Relaxed structures: PtRh on amorphous SiO2

The learned potential PET-MAD made the oxide and the electrode by melting and quenching. DFT then relaxed the atoms toward forces of 0.1 eV/Å.

A periodic stack of oxide and electrode (O68Pt42Rh42Si34), relaxed in r2SCAN:
186
Lattice="10.5 0 0 0 10.5 0 0 0 26.426" pbc="T T T"
O 4.053 3.106 0.088
O 1.811 6.691 0.231
Si 2.227 8.261 0.165
O 6.357 8.932 0.247
O 8.222 4.354 0.341
Si 4.921 9.674 0.523
O 8.746 10.062 0.508
Si 2.771 3.565 0.931
O 6.509 2.437 1.089
Si 7.701 9.016 1.15
O 1.766 9.148 1.42
Si 7.868 3.24 1.506
O 8.489 7.598 1.45
O 9.133 2.218 1.689
O 2.158 2.307 1.723
O 3.264 4.671 2.001
O 4.701 9.902 2.102
O 7.19 9.413 2.627
O -0.001 10.458 2.686
O 7.498 3.907 2.939
Si 1.474 9.761 2.898
Si 9.739 1.384 2.978
Si 8.651 7.244 3.019
Si 1.96 2.073 3.321
Si 5.73 9.678 3.328
O 2.36 0.5 3.51
Si 3.529 4.568 3.599
O 9.665 6.031 3.561
O 0.396 2.294 3.682
O 7.228 6.932 3.748
O 8.506 1.186 3.949
O 5.099 4.41 3.901
O 1.833 8.486 3.853
O 9.468 8.324 4.005
O 2.811 3.193 4.126
O 2.905 5.938 4.185
O 5.04 8.514 4.187
O 6.016 0.4 4.292
Si 6.587 3.896 4.298
Si 2.315 7.291 4.846
Si 9.96 7.01 4.884
Si 7.308 1.07 5.047
O 6.649 2.555 5.162
Si 7.208 6.494 5.325
O 7.17 4.914 5.397
O 0.89 6.885 5.571
Si 4.894 8.331 5.808
O 8.719 6.834 5.961
O 3.362 7.768 5.969
O 5.993 7.15 6.127
O 5.11 9.65 6.634
Pt 8.444 0.059 6.755
Pt 0.54 2.612 7.444
Pt 3.219 2.407 7.893
Pt 8.412 7.949 7.884
Rh 6.415 9.96 8.097
Rh 1.997 4.741 8.204
Pt 5.848 1.999 8.392
Pt 0.798 7.153 8.418
Pt 10.307 9.685 8.513
Pt 4.723 4.492 8.601
Pt 8.616 1.806 8.654
Rh 3.414 6.81 8.963
Rh 7.338 4.136 9.142
Rh 2.367 9.226 9.208
Pt 1.26 1.175 9.399
Rh 6.197 6.503 9.393
Pt 10.228 3.764 9.644
Pt 4.909 8.855 9.736
Pt 8.958 6.172 9.818
Rh 3.897 0.844 10.002
Pt 7.715 8.656 10.194
Rh 2.648 3.303 10.328
Rh 6.609 0.552 10.49
Pt 1.364 5.715 10.579
Rh 5.403 2.943 10.816
Pt 0.187 8.232 10.796
Pt 9.458 0.211 10.947
Pt 4.213 5.405 11.094
Pt 8.274 2.617 11.255
Rh 2.957 7.824 11.362
Pt 7.057 5.088 11.6
Pt 1.85 10.328 11.599
Rh 0.627 2.281 11.85
Pt 5.816 7.51 11.931
Rh 9.874 4.736 12.085
Pt 4.62 9.981 12.21
Rh 3.428 1.927 12.403
Pt 8.7 7.21 12.409
Rh 2.139 4.322 12.675
Pt 7.494 9.69 12.676
Pt 6.259 1.596 12.968
Rh 0.965 6.809 12.964
Pt 5.053 4.003 13.232
Rh 10.367 9.302 13.179
Rh 9.146 1.246 13.449
Pt 3.777 6.449 13.532
Pt 7.925 3.694 13.748
Pt 2.618 8.911 13.817
Rh 1.45 0.913 13.975
Rh 6.718 6.134 14.066
Rh 0.184 3.311 14.248
Rh 5.465 8.583 14.358
Rh 9.52 5.753 14.525
Rh 4.272 0.522 14.627
Pt 3.046 2.974 14.794
Pt 8.306 8.237 14.834
Rh 7.055 0.209 15.102
Rh 1.737 5.418 15.061
Rh 0.647 7.852 15.349
Rh 5.911 2.616 15.384
Pt 9.995 10.358 15.522
Pt 4.723 5.085 15.673
Rh 8.699 2.281 15.812
Pt 3.422 7.543 16.074
Rh 7.577 4.764 16.189
Rh 1.143 1.899 16.328
Rh 2.476 9.99 16.298
Rh 10.264 4.381 16.554
Pt 6.324 7.133 16.593
Rh 5.176 9.652 16.754
Rh 3.951 1.55 17.019
Rh 9.152 6.849 16.961
Pt 2.622 3.988 17.284
Pt 7.839 9.257 17.255
Rh 6.706 1.254 17.46
Rh 1.316 6.452 17.464
Rh 5.586 3.632 17.706
Pt 0.19 8.925 17.719
Pt 9.409 0.821 17.953
Rh 4.197 5.971 18.016
Rh 8.231 3.274 18.163
Rh 1.574 0.593 18.389
Pt 0.384 2.919 18.651
Pt 9.934 5.305 18.949
O 3.085 0.102 20.326
O 4.466 5.478 20.334
O 7.751 1.257 20.512
O 3.176 2.956 20.465
O 4.783 8.223 20.499
O 5.702 3.161 20.811
O 9.849 9.981 20.808
O 5.458 0.442 20.932
Si 4.305 3.976 21.049
Si 4.355 9.741 20.968
Si 2.79 1.537 21.144
Si 6.38 1.758 21.245
Si 4.766 6.796 21.329
Si 8.481 0.145 21.447
O 1.2 1.502 21.418
Si 0.241 0.316 21.93
O 7.397 9.634 22.113
O 6.106 6.364 22.197
O 3.521 6.792 22.378
O 3.647 1.5 22.55
O 3.897 9.457 22.5
O 9.383 0.94 22.602
O 3.898 4.27 22.596
O 6.924 2.024 22.753
O 1.04 9.855 22.933
Si 4.023 0.219 23.508
Si 3.552 5.596 23.493
Si 6.828 9.514 23.649
O 5.605 0.092 23.938
Si 6.224 6.531 23.861
O 6.128 8.125 23.973
Si 7.401 2.52 24.215
O 8.402 3.792 24.152
O 2.152 5.555 24.281
O 4.856 5.857 24.45
O 8.204 9.586 24.495
Si 1.338 10.073 24.51
O 2.829 0.246 24.617
O 7.533 6.066 24.709
O 6.005 2.81 24.977
O 0.076 0.357 25.169
O 8.186 1.51 25.203
O 1.424 8.66 25.242
Si 8.606 4.949 25.285
O 10.146 5.526 25.326
Si 8.986 0.146 25.44
Si 1.258 5.517 25.654
O 4.957 0.675 26.345
Si 5.392 2.239 26.363
O 1.613 4.128 26.387
O 3.801 8.646 26.371

A periodic stack of oxide and electrode (O68Pt42Rh42Si34), relaxed in r2SCAN:
186
Lattice="10.5 0 0 0 10.5 0 0 0 27.2584" pbc="T T T"
O 1.388 6.777 0.099
O 3.631 0.95 0.216
O 2.681 4.478 0.649
O 5.268 9.458 0.947
Si 6.667 8.673 1.085
O 10.043 8.476 1.184
Si 4.252 0.112 1.429
Si 0.501 7.191 1.404
O 7.817 9.747 1.421
O 10.133 5.851 1.718
O 1.643 2.266 1.933
O 10.003 0.542 1.999
Si 2.44 3.698 2.073
Si 9.278 9.597 2.092
O 2.992 9.802 2.055
O 5.023 1.205 2.347
O 6.535 7.525 2.255
O 9.872 3.235 2.604
O 1.454 7.673 2.638
Si 0.232 1.833 2.661
O 3.826 3.445 2.849
Si 10.404 4.753 2.894
O 1.523 4.64 3.02
O 3.993 7.475 2.964
Si 2.754 8.532 3.031
Si 5.48 7.863 3.437
Si 4.603 2.205 3.544
O 9.053 9.051 3.612
O 5.612 9.505 3.715
O 0.553 1.307 4.167
O 9.812 5.441 4.195
O 5.83 2.862 4.38
O 3.668 1.328 4.537
O 2.68 9.204 4.501
O 8.497 2.778 5.001
O 7.3 5.119 4.974
O 5.747 7.567 5.039
Si 7.039 3.499 5.225
Si 8.853 8.932 5.225
Si 5.877 9.212 5.322
Si 3.242 10.486 5.339
Si 8.783 5.723 5.39
Si 0.426 0.754 5.682
O 8.855 7.344 5.659
O 7.402 9.547 5.739
O 10.006 9.906 5.842
O 4.639 9.958 6.093
O 1.94 0.417 6.22
O 10.309 2.017 6.526
Si 8.902 3.066 6.637
O 9.322 4.733 6.606
O 7.164 3.222 6.862
Pt 4.084 5.404 8.425
Rh 9.887 2.117 8.598
Pt 1.643 6.492 8.605
Pt 3.786 8.066 8.559
Pt 4.199 2.755 8.691
Pt 3.695 0.221 8.795
Pt 1.866 3.727 8.844
Pt 10.038 4.816 8.958
Rh 7.735 0.646 9.234
Rh 1.583 9.053 9.37
Rh 7.836 3.255 9.599
Pt 7.885 8.462 9.787
Pt 1.521 1.248 9.851
Rh 9.899 10.041 9.903
Rh 7.953 5.854 10.042
Pt 5.644 6.998 10.025
Rh 10.192 7.357 9.992
Pt 5.608 9.668 10.177
Pt 5.658 4.409 10.378
Pt 5.772 1.768 10.592
Rh 2.892 5.736 10.687
Pt 9.7 2.041 11.093
Rh 0.704 4.196 11.139
Rh 3.434 3.145 11.24
Rh 3.425 8.425 11.23
Rh 3.51 0.567 11.409
Pt 7.843 0.091 11.749
Pt 1.152 9.861 11.953
Rh 9.522 5.834 12.101
Pt 1.299 7.163 12.191
Pt 7.511 2.965 12.284
Pt 6.541 8.15 12.306
Rh 7.024 5.556 12.362
Rh 9.427 8.428 12.359
Rh 4.527 6.41 12.48
Rh 1.379 2.039 12.613
Pt 5.524 0.169 13.019
Pt 2.42 4.761 13.054
Rh 5.199 3.861 13.163
Rh 9.899 3.631 13.313
Pt 9.795 0.629 13.48
Rh 3.17 9.67 13.558
Rh 3.643 1.99 13.71
Rh 7.874 9.355 14.189
Rh 8.437 6.783 14.28
Rh 2.959 7.156 14.355
Rh 0.718 8.684 14.433
Rh 0.456 5.985 14.544
Pt 7.258 1.472 14.557
Pt 7.754 4.106 14.706
Pt 5.868 5.972 14.718
Rh 5.35 8.59 14.728
Pt 1.369 3.354 15.008
Rh 1.476 0.726 15.101
Pt 3.786 4.553 15.276
Pt 4.721 0.521 15.611
Rh 9.495 2.248 15.604
Rh 2.884 9.255 16.009
Pt 9.646 10.129 16.024
Rh 9.759 7.506 16.424
Rh 6.977 10.084 16.413
Pt 7.094 7.468 16.513
Pt 9.768 4.809 16.615
Rh 1.73 7.139 16.666
Pt 4.426 7.093 16.747
Pt 3.243 2.379 16.802
Pt 5.983 2.454 16.976
Pt 7.041 4.838 17.116
Pt 1.994 4.674 17.295
Rh 0.597 2.59 17.526
Rh 4.56 4.519 17.779
Pt 1.885 0.393 17.942
Pt 8.481 2.791 17.897
Rh 4.508 0.542 18.237
Rh 0.523 8.721 18.344
Rh 8.437 8.858 18.346
Pt 9.802 0.562 18.44
Rh 5.824 8.861 18.424
Pt 3.21 8.753 18.557
Pt 7.139 0.649 18.677
Rh 0.506 6.24 18.741
Pt 8.495 6.354 18.659
Rh 3.106 6.272 18.972
Rh 5.843 6.44 18.96
O 0.165 3.859 20.224
O 2.513 2.764 20.835
O 4.941 1.499 21.069
O 6.144 6.202 21.074
Si 0.944 2.767 21.211
O 0.355 1.259 21.31
O 0.078 8.962 21.376
Si 10.258 4.782 21.55
Si 3.93 2.722 21.575
O 8.641 4.808 21.641
O 4.653 4.149 21.65
O 0.292 6.301 21.824
Si 7.587 6 21.926
O 8.412 7.379 21.989
Si 10.011 7.676 22.21
Si 0.2 10.399 22.18
Si 5.264 5.467 22.327
O 0.59 3.733 22.515
Si 4.862 0.841 22.589
O 4.127 9.908 22.719
O 9.307 10.414 23.045
O 3.796 2.038 23.065
O 1.508 10.278 23.127
O 6.668 5.431 23.189
O 4.115 6.181 23.171
O 6.226 0.938 23.445
O 10.124 8.093 23.801
Si 2.87 9.703 23.762
O 2.743 8.14 24.148
Si 9.147 9.327 24.274
O 7.698 8.624 24.451
O 10.346 2.232 24.55
Si 3.807 6.989 24.559
O 5.198 7.701 25.007
O 3.244 0.017 25.092
Si 6.32 1.106 25.074
O 7.777 1.709 25.48
Si 6.463 8.576 25.504
Si 9.376 1.399 25.616
O 5.031 1.971 25.558
O 9.528 10.258 25.562
O 2.307 2.361 25.744
O 3.173 5.972 25.661
O 6.101 10.139 25.716
Si 0.775 2.867 25.784
Si 3.551 1.357 25.939
O 0.92 4.48 25.98
Si 2.047 5.425 26.726
O 10.224 2.108 26.86
O 6.951 7.961 26.918

A periodic stack of oxide and electrode (O68Pt42Rh42Si34), relaxed in r2SCAN:
186
Lattice="10.5 0 0 0 10.5 0 0 0 27.609" pbc="T T T"
Si 2.923 6.522 0.053
Si 1.64 0.263 0.182
O 0.602 3.289 0.166
O 1.357 6.746 0.447
Si 0.28 7.964 0.373
O 1.066 9.337 0.625
O 3.69 5.658 1.232
O 6.198 9.2 1.205
Si 3.684 4.02 1.423
O 1.569 1.245 1.464
O 9.631 7.878 1.499
Si 1.039 2.77 1.65
O 6.702 1.168 2.227
O 4.865 3.246 2.212
O 2.28 3.668 2.171
Si 6.641 10.037 2.514
O 10.308 2.84 2.712
Si 5.989 2.412 3.029
Si 9.271 8.307 3.006
O 8.109 9.473 3.022
O 5.368 9.781 3.518
O 6.953 3.605 3.565
O 8.68 6.977 3.709
O 0.204 8.595 3.786
O 2.999 0.898 4.087
Si 10.194 3.247 4.287
Si 4.509 0.307 4.445
O 5.441 1.65 4.367
O 10.315 4.873 4.355
O 4.476 5.585 4.771
Si 9.333 6.062 4.861
O 0.927 2.495 4.995
O 8.793 2.878 5.083
Si 7.44 3.842 5.1
O 2.246 7 5.095
Si 0.956 8.024 5.136
Si 2.4 1.914 5.242
O 3.471 3.115 5.299
O 8.024 5.321 5.49
Si 4.495 4.246 5.734
O 10.256 7.073 5.782
Si 3.587 6.474 5.854
O 1.512 9.328 5.898
O 4.22 10.075 5.854
O 6.036 3.745 5.991
O 2.372 1.119 6.665
O 4.331 7.577 6.738
Si 2.794 10.025 6.718
O 3.59 5.083 6.885
Pt 8.192 5.66 8.131
Pt 8.066 8.359 8.098
Pt 8.566 2.973 8.235
Pt 5.779 6.898 8.25
Pt 8.833 0.355 8.295
Pt 10.396 7.333 8.391
Pt 3.225 8.56 8.426
Pt 0.072 4.635 8.583
Rh 0.726 9.851 8.82
Rh 6.282 3.829 8.874
Pt 0.336 1.972 9.031
Rh 4.112 5.066 9.024
Pt 6.551 1.241 9.508
Pt 5.606 9.25 9.49
Pt 1.891 6.388 9.76
Pt 4.339 2.524 9.904
Pt 2.075 3.734 10.126
Rh 2.354 0.963 10.223
Rh 7.362 6.866 10.238
Pt 8.094 9.566 10.44
Rh 8.12 4.277 10.562
Rh 2.312 8.972 10.714
Pt 4.255 7.119 10.811
Rh 8.703 1.66 10.911
Pt 9.88 7.613 10.886
Pt 5.614 4.771 11.231
Pt 10.469 4.971 11.232
Rh 0.109 10.201 11.365
Pt 4.802 0.183 11.543
Rh 0.56 2.291 11.717
Rh 6.341 8.373 12.04
Pt 2.994 4.936 12.289
Rh 1.523 7.183 12.292
Rh 7.717 5.974 12.523
Pt 4.343 2.581 12.637
Rh 6.879 1.652 12.654
Pt 2.416 0.566 12.822
Pt 8.954 3.448 12.957
Pt 3.742 8.641 13.03
Pt 8.389 9.834 12.991
Rh 5.184 6.35 13.351
Rh 9.631 7.47 13.428
Rh 6.439 4.015 13.699
Rh 0.545 5.186 13.711
Rh 10.449 0.824 13.814
Rh 1.833 2.939 13.879
Rh 5.887 10.101 14.075
Pt 1.266 8.964 14.226
Rh 7.26 7.735 14.432
Rh 2.639 6.645 14.552
Pt 3.99 4.337 14.744
Rh 8.688 5.405 14.841
Pt 7.977 1.159 14.954
Rh 5.276 1.956 15.057
Rh 3.477 10.447 15.148
Pt 10.023 2.944 15.368
Pt 4.812 8.088 15.449
Pt 9.365 9.174 15.469
Rh 6.155 5.727 15.748
Rh 0.233 6.909 15.787
Pt 1.578 4.579 16.03
Rh 7.439 3.452 16.066
Pt 0.977 0.287 16.16
Rh 2.9 2.21 16.19
Rh 6.965 9.43 16.532
Rh 2.349 8.379 16.613
Rh 8.236 7.13 16.828
Rh 3.723 6.041 16.889
Rh 5.029 3.709 17.058
Pt 9.034 0.514 17.286
Pt 9.752 4.944 17.404
Pt 6.384 1.322 17.451
Pt 4.593 9.814 17.644
Pt 0.697 2.365 17.814
Rh 5.829 7.45 17.824
Rh 1.41 6.339 18.055
Pt 7.228 5.14 18.152
Rh 2.745 3.983 18.301
Pt 2.172 10.392 18.435
Rh 3.998 1.715 18.469
Pt 8.594 2.739 18.504
Rh 3.429 7.71 18.85
Rh 4.781 5.417 19.135
Rh 6.036 3.096 19.351
Si 9.58 2.349 20.532
O 0.004 3.708 20.709
O 0.035 1.038 20.905
O 6.373 4.058 21.054
O 0.427 8.821 21.211
O 1.044 6.117 21.401
O 8.43 2.388 21.707
O 5.871 1.595 21.765
Si 0.372 4.693 21.899
Si 0.179 10.288 21.932
Si 6.907 2.877 22.012
Si 1.003 7.588 22.123
O 2.484 8.054 22.624
O 4.082 10.177 22.607
O 9.268 10.186 22.691
O 9.58 5.117 22.818
Si 5.373 0.586 22.943
O 1.345 3.849 22.904
O 1.452 10.428 22.975
Si 2.776 9.513 23.31
O 6.645 10.136 23.26
O 0.03 7.456 23.428
O 6.831 3.261 23.594
Si 8.156 10.156 23.832
Si 9.946 6.083 24.08
O 4.965 1.535 24.207
Si 1.137 3.876 24.509
O 8.32 8.835 24.707
O 8.354 0.945 24.786
Si 5.83 2.796 24.774
O 0.671 5.386 24.892
O 3.061 9.287 24.901
O 10.489 2.913 25.114
O 8.697 6.332 25.063
O 2.484 3.38 25.213
O 4.953 4.061 25.239
Si 8.589 7.75 25.84
O 6.543 2.264 26.125
Si 3.595 4.13 26.09
Si 7.83 1.318 26.27
O 3.127 5.652 26.315
O 5.344 9.455 26.265
Si 3.742 9.299 26.379
O 0.726 0.907 26.621
Si 10.46 2.335 26.618
O 10.018 7.995 26.561
O 7.358 7.822 26.888
O 8.934 2.152 27.072
O 7.602 10.454 27.086
O 3.138 0.044 27.225
O 3.527 7.967 27.284
Si 6.596 9.208 27.257
O 3.726 3.4 27.529

A periodic stack of oxide and electrode (O68Pt42Rh42Si34), relaxed in r2SCAN:
186
Lattice="10.5 0 0 0 10.5 0 0 0 26.6758" pbc="T T T"
O 7.419 5.327 0.141
Si 8.675 4.31 0.199
Si 5.882 5.738 0.447
O 4.023 2.381 0.664
O 1.441 3.083 0.679
O 10.052 5.023 0.662
O 9.957 9.773 0.993
O 2.062 5.601 1.236
O 8.426 3.108 1.263
Si 0.903 4.467 1.343
O 5.744 7.131 1.267
Si 4.719 8.38 1.289
O 5.273 4.598 1.41
Si 4.851 3.114 1.833
O 3.287 7.888 1.863
O 0.623 7.649 1.972
O 6.166 2.222 2.104
Si 2.053 6.917 2.191
O 5.311 9.551 2.225
Si 10.444 9.058 2.361
Si 7.66 2.614 2.607
O 0.61 4.276 2.938
O 3.829 3.272 3.083
O 1.093 9.799 3.233
O 9.113 8.986 3.271
O 8.507 1.431 3.37
O 7.463 3.782 3.728
O 2.06 6.352 3.729
O 8.379 6.475 3.71
O 1.726 1.689 3.781
Si 5.6 9.705 3.795
O 6.023 0.709 4.225
Si 2.889 2.707 4.246
Si 1.18 5.082 4.232
Si 8.197 8.043 4.186
O 6.7 8.611 4.242
Si 1.227 0.308 4.487
O 4.207 9.553 4.612
Si 8.943 1.258 4.962
O 2.172 3.999 4.987
O 10.289 0.455 5.157
O 10.479 5.532 5.204
Si 8.97 6.116 5.225
O 3.788 1.843 5.256
Si 7.692 3.634 5.339
O 9.061 2.775 5.527
Si 3.795 0.242 5.663
O 8.823 7.688 5.688
O 2.201 10.409 5.744
Si 6.326 1.119 5.794
O 7.834 0.517 5.91
O 6.453 2.747 5.944
O 7.951 5.093 5.966
O 5.132 0.377 6.647
Pt 2.324 3.651 7.267
Pt 4.743 4.701 7.721
Rh 0.983 2.148 9.077
Pt 0.893 4.812 9.102
Rh 0.899 7.484 9.194
Rh 0.973 10.067 9.159
Pt 8.976 0.858 9.294
Pt 8.964 3.505 9.303
Pt 6.303 6.114 9.28
Pt 3.452 8.782 9.336
Pt 6.206 8.777 9.347
Rh 3.469 0.883 9.441
Rh 6.291 3.448 9.41
Pt 3.349 6.145 9.372
Rh 8.996 6.117 9.422
Pt 8.98 8.723 9.352
Rh 6.226 0.886 9.457
Rh 3.445 3.451 9.515
Rh 4.891 7.413 11.348
Pt 7.526 7.415 11.328
Pt 2.278 2.157 11.429
Rh 4.906 2.165 11.393
Pt 7.533 2.171 11.353
Pt 10.169 2.164 11.391
Pt 4.91 4.79 11.374
Rh 7.545 4.79 11.357
Pt 10.169 4.815 11.434
Pt 2.253 7.407 11.429
Rh 10.163 7.416 11.441
Pt 2.261 10.041 11.44
Pt 10.157 10.037 11.435
Pt 4.906 10.054 11.388
Rh 7.537 10.058 11.372
Rh 2.266 4.798 11.481
Rh 6.218 6.105 13.349
Rh 6.211 0.852 13.4
Rh 8.822 0.863 13.422
Rh 6.223 3.483 13.362
Rh 8.812 3.478 13.404
Pt 8.857 6.077 13.442
Rh 6.206 8.73 13.372
Pt 8.84 8.743 13.442
Rh 0.951 0.842 13.466
Rh 3.586 0.843 13.46
Pt 0.926 3.508 13.472
Pt 3.596 3.456 13.473
Rh 0.948 6.111 13.493
Pt 3.584 6.095 13.465
Rh 0.961 8.717 13.488
Pt 3.586 8.723 13.473
Pt 7.508 2.17 15.391
Pt 10.117 2.209 15.409
Pt 7.605 4.783 15.395
Rh 4.922 7.398 15.436
Pt 7.54 7.418 15.373
Rh 10.154 7.387 15.428
Rh 10.137 10.028 15.426
Rh 7.521 10.05 15.375
Pt 2.222 2.117 15.508
Pt 4.892 2.148 15.524
Pt 2.119 4.796 15.54
Pt 4.929 4.779 15.497
Rh 2.208 7.411 15.472
Rh 2.228 10.001 15.506
Pt 4.905 10.027 15.483
Rh 3.602 8.711 17.327
Rh 6.422 0.841 17.393
Rh 0.719 3.492 17.406
Rh 6.449 3.468 17.449
Pt 3.572 5.99 17.428
Rh 0.672 6.051 17.395
Rh 6.448 6.126 17.388
Rh 0.689 8.727 17.418
Rh 6.442 8.746 17.372
Rh 3.539 0.802 17.503
Rh 0.713 0.85 17.465
Rh 8.856 2.154 17.646
Pt 3.471 3.376 17.556
Pt 8.921 4.762 17.627
Pt 8.844 7.4 17.742
Pt 8.804 10.046 17.7
Pt 2.194 7.378 19.097
Pt 4.932 7.439 19.11
Rh 2.192 10.006 19.114
O 6.066 4.078 19.66
O 0.941 3.47 20.733
O 8.594 3.484 20.701
Si 4.82 3.695 20.736
O 3.738 2.421 20.765
Si 7.188 4.285 20.915
O 3.533 4.744 20.88
O 10.059 1.312 21.197
Si 2.508 3.476 21.229
O 1.047 9.476 21.167
Si 9.996 2.933 21.342
O 7.533 5.817 21.348
O 9.757 7.248 21.498
O 5.997 3.701 21.927
Si 0.336 0.212 22.058
Si 0.264 8.336 22.123
Si 8.486 6.662 22.354
O 2.359 3.317 22.835
O 9.934 9.592 22.849
O 9.839 3.251 22.918
O 1.351 0.896 23.108
O 7.83 7.951 23.085
O 1.18 7.596 23.229
O 8.988 5.676 23.53
O 3.365 5.531 23.589
Si 2.338 4.368 24.036
Si 9.777 4.377 24.072
O 4.484 7.807 24.101
O 6.198 9.805 24.234
O 0.81 4.801 24.376
Si 7.522 8.806 24.425
O 2.297 9.486 24.633
Si 1.629 0.451 24.651
Si 3.884 6.472 24.778
Si 1.562 8.045 24.756
Si 5.351 8.714 25.112
O 8.581 9.599 25.31
O 8.998 3.788 25.361
O 2.991 3.881 25.418
O 0.243 0.417 25.469
O 2.581 1.41 25.48
O 2.512 6.986 25.505
O 6.71 7.831 25.466
O 0.243 8.244 25.661
O 4.932 5.813 25.805
Si 9.988 9.625 26.064
Si 2.733 2.679 26.444
O 4.56 9.036 26.481

A periodic stack of oxide and electrode (O68Pt42Rh42Si34), relaxed in r2SCAN:
186
Lattice="10.5 0 0 0 10.5 0 0 0 27.4582" pbc="T T T"
O 5.976 5.006 0.179
Si 0.99 6.724 0.252
O 1.622 2.432 0.447
Si 0.684 3.776 0.58
O 4.878 8.671 0.719
O 7.84 10.089 0.742
O 1.232 5.253 0.903
O 1.19 10.355 0.965
O 0.543 7.816 1.372
Si 5.909 5.758 1.598
O 7.133 6.888 1.7
O 10.078 3.568 1.763
O 4.424 6.377 1.818
Si 1.294 9.115 2.017
Si 4.274 7.994 2.053
Si 7.889 0.1 2.241
O 6.661 1.2 2.271
O 2.795 8.597 2.302
O 9.322 0.801 2.56
O 6.513 4.976 2.931
O 9.162 5.703 3.137
Si 7.623 6.219 3.139
Si 9.957 4.301 3.204
O 5.146 8.323 3.342
O 7.637 9.446 3.345
O 0.637 9.672 3.413
Si 10.432 0.609 3.734
Si 5.978 1.452 3.68
O 1.124 1.754 3.816
O 4.613 2.288 3.873
O 0.965 4.394 3.862
O 9.158 3.345 4.225
Si 6.461 8.648 4.231
O 5.687 0.025 4.417
O 7.294 7.2 4.36
O 7.057 2.147 4.659
Si 1.376 3.09 4.739
O 9.618 0.874 5.146
O 2.822 3.205 5.413
Si 4.165 2.346 5.457
Si 9.39 2.449 5.557
O 5.976 8.774 5.848
O 4.041 0.805 6.028
O 0.369 2.976 6.052
Si 5.402 10.291 6.114
Si 6.811 2.298 6.252
O 5.374 3.07 6.343
O 8.28 2.793 6.706
O 6.61 0.761 6.777
Pt 1.387 2.592 8.156
Pt 9.959 5.897 8.348
Pt 3.468 1.142 8.641
Rh 5.843 0.068 8.677
Pt 3.877 3.868 8.717
Pt 3.884 6.484 8.831
Rh 3.569 9.082 8.784
Pt 1.121 10.243 8.856
Pt 1.475 7.645 9.008
Rh 1.592 4.953 9.262
Pt 5.99 7.965 9.262
Pt 9.485 8.395 9.321
Rh 6.059 5.283 9.71
Pt 7.691 1.784 9.942
Pt 10.242 1.812 9.909
Pt 8.558 4.401 9.918
Pt 5.116 2.228 10.313
Rh 2.429 2.615 10.532
Pt 7.589 9.719 10.666
Rh 0.018 6.345 10.828
Pt 7.922 6.926 10.94
Pt 4.846 9.841 10.898
Rh 2.245 9.591 11.121
Pt 2.666 6.562 11.213
Rh 10.156 9.967 11.22
Rh 0.291 3.861 11.431
Rh 4.264 4.468 11.5
Pt 5.339 6.935 11.633
Pt 6.831 3.691 11.709
Rh 6.435 1.12 12.277
Pt 9.053 1.86 12.336
Pt 1.162 1.29 12.351
Rh 3.775 1.052 12.572
Rh 8.891 5.304 12.82
Pt 9.88 7.802 12.753
Rh 3.52 8.346 12.961
Pt 2.457 3.436 13.123
Rh 1.067 5.747 13.118
Pt 6.057 9.117 13.101
Rh 8.473 9.967 13.29
Rh 1.177 9.369 13.483
Pt 6.258 5.438 13.709
Rh 5.058 3.042 13.77
Pt 3.663 5.713 13.824
Rh 7.677 3.167 14.121
Pt 10.364 3.508 14.224
Pt 7.755 7.487 14.191
Pt 10.223 0.893 14.683
Rh 6.582 0.833 14.764
Pt 4.141 10.132 14.78
Rh 2.302 1.447 14.864
Rh 2.255 7.522 15.044
Rh 5.307 7.622 15.135
Rh 10.133 8.008 15.411
Rh 8.538 5.208 15.563
Rh 2.792 3.849 15.674
Pt 0.735 5.549 15.674
Rh 1.496 9.821 15.983
Rh 8.48 9.972 15.998
Pt 4.585 1.923 16.133
Rh 6.225 4.082 16.122
Rh 8.248 2.162 16.331
Rh 3.91 5.98 16.485
Rh 7.62 7.551 16.708
Rh 6.098 9.755 16.735
Pt 3.716 8.699 17.004
Rh 10.244 3.576 17.171
Rh 10.355 0.86 17.357
Pt 2.162 2.107 17.613
Rh 1.498 7.44 17.616
Pt 9.678 6.228 17.802
Rh 6.367 2.03 18.006
Rh 4.338 3.806 17.977
Pt 1.911 4.854 18.023
Rh 7.905 4.325 18.11
Pt 6.036 6.051 18.118
Pt 9.895 8.897 18.093
Rh 4.259 0.44 18.27
Pt 1.803 10.057 18.517
Pt 7.65 10.208 18.788
Pt 3.641 6.729 18.946
Rh 5.507 8.65 18.944
Pt 8.796 2.044 18.951
Rh 7.838 7.654 19.164
O 8.932 4.744 20.373
O 0.827 6.19 20.709
O 0.925 3.461 20.76
Si 0.018 4.787 20.966
O 2.12 1.038 21.649
O 2.164 8.662 21.697
Si 8.369 5.197 21.893
O 8.321 6.831 21.863
Si 1.583 7.102 21.883
Si 1.23 2.394 21.969
O 9.246 9.239 22.031
O 10.233 1.676 22.164
O 2.717 6.036 22.393
O 7.042 4.532 22.489
O 9.848 4.783 22.511
Si 2.04 10.117 22.503
Si 9.723 0.186 22.686
Si 9.313 7.777 22.772
O 0.361 7.326 22.903
O 2.007 3.428 23.063
O 4.514 4.217 23.317
O 0.626 10.169 23.344
O 8.327 0.501 23.419
Si 2.97 4.757 23.4
Si 6.076 3.953 23.688
O 3.125 10.325 23.684
O 6.446 2.369 23.896
O 8.808 7.49 24.28
Si 7.738 1.563 24.462
O 8.956 2.605 24.768
O 2.75 5.532 24.851
O 2.276 8.307 24.974
O 6.429 4.697 25.066
Si 2.741 9.877 25.2
Si 2.987 6.966 25.605
O 7.493 0.734 25.835
O 4.568 7.307 25.791
Si 9.072 7.343 25.873
O 1.716 0.409 25.955
O 4.098 9.897 26.065
O 6.538 8.891 26.191
Si 9.317 2.832 26.325
O 9.047 8.909 26.329
O 8.003 6.25 26.428
O 10.487 6.782 26.44
Si 7.132 4.887 26.508
O 10.498 3.901 26.565
Si 5.014 8.667 26.579
Si 7.758 9.838 26.634
O 7.982 3.551 26.93
O 9.947 1.43 26.953
O 2.463 7.012 27.133
Si 1.013 1.01 27.306
